Relaxed structures from a DFT study of a free-standing 1.34 nm diameter [110] nanowire of NiSi2 (Fm-3m); 41 atoms per repeat

They can include metastable forms, forms that only their symmetry keeps from distorting, and reference structures, such as a clean host or a free molecule. Many lattices were held, and may come from another functional.

A wire (14 Ni and 27 Si atoms), relaxed in PBEsol:
41
Lattice="3.8064 0 0 0 24 0 0 -12 20.7846" pbc="T F F"
Si 1.903 7.779 4.748
Si 0 4.507 4.78
Ni 0 8.87 5.448
Ni 1.903 5.611 5.474
Ni 0 2.434 5.597
Si 1.903 3.386 6.244
Si 0 6.723 6.179
Si 1.903 9.901 6.227
Si 0 8.951 7.719
Si 0 2.331 7.796
Si 1.903 5.626 7.762
Ni 0 6.746 8.523
Ni 1.903 9.996 8.506
Ni 0 0.292 8.627
Ni 1.903 3.497 8.621
Si 1.903 1.219 9.309
Si 1.903 7.835 9.312
Si 0 4.554 9.369
Si 0 11.031 9.351
Si 1.903 9.984 10.809
Si 0 0.211 10.854
Si 1.903 3.395 10.915
Si 0 6.668 10.865
Ni 1.903 7.774 11.647
Ni 0 11.008 11.621
Ni 1.903 1.233 11.663
Ni 0 4.486 11.718
Si 0 8.883 12.431
Si 0 2.268 12.476
Si 1.903 5.592 12.482
Si 1.903 11.956 12.534
Si 1.903 1.269 13.949
Si 1.903 7.718 14.01
Si 0 11.074 13.982
Si 0 4.46 14.066
Ni 0 2.291 14.744
Ni 0 8.825 14.704
Ni 1.903 5.55 14.789
Si 1.903 10.002 15.293
Si 1.903 3.37 15.458
Si 0 6.692 15.483

A wire (14 Ni and 27 Si atoms), relaxed in r2SCAN:
41
Lattice="3.8064 0 0 0 24 0 0 -12 20.7846" pbc="T F F"
Si 0 4.512 4.797
Si 1.903 7.783 4.763
Ni 1.903 5.611 5.493
Ni 0 8.861 5.459
Ni 0 2.435 5.599
Si 1.903 3.387 6.241
Si 0 6.716 6.178
Si 1.903 9.879 6.231
Si 0 8.954 7.724
Si 0 2.333 7.798
Si 1.903 5.626 7.77
Ni 0 6.743 8.531
Ni 1.903 9.98 8.516
Ni 0 0.296 8.631
Ni 1.903 3.5 8.622
Si 1.903 1.218 9.312
Si 1.903 7.827 9.315
Si 0 11.012 9.349
Si 0 4.551 9.366
Si 1.903 9.99 10.81
Si 0 0.231 10.855
Si 1.903 3.404 10.911
Si 0 6.673 10.868
Ni 1.903 7.774 11.647
Ni 0 11 11.623
Ni 1.903 1.253 11.66
Ni 0 4.493 11.711
Si 0 8.876 12.427
Si 0 2.266 12.474
Si 1.903 5.593 12.474
Si 1.903 11.966 12.514
Si 1.903 1.288 13.951
Si 1.903 7.723 14.015
Si 0 11.053 13.966
Si 0 4.468 14.066
Ni 0 2.304 14.736
Ni 0 8.826 14.696
Ni 1.903 5.554 14.77
Si 1.903 9.988 15.31
Si 1.903 3.369 15.438
Si 0 6.686 15.465
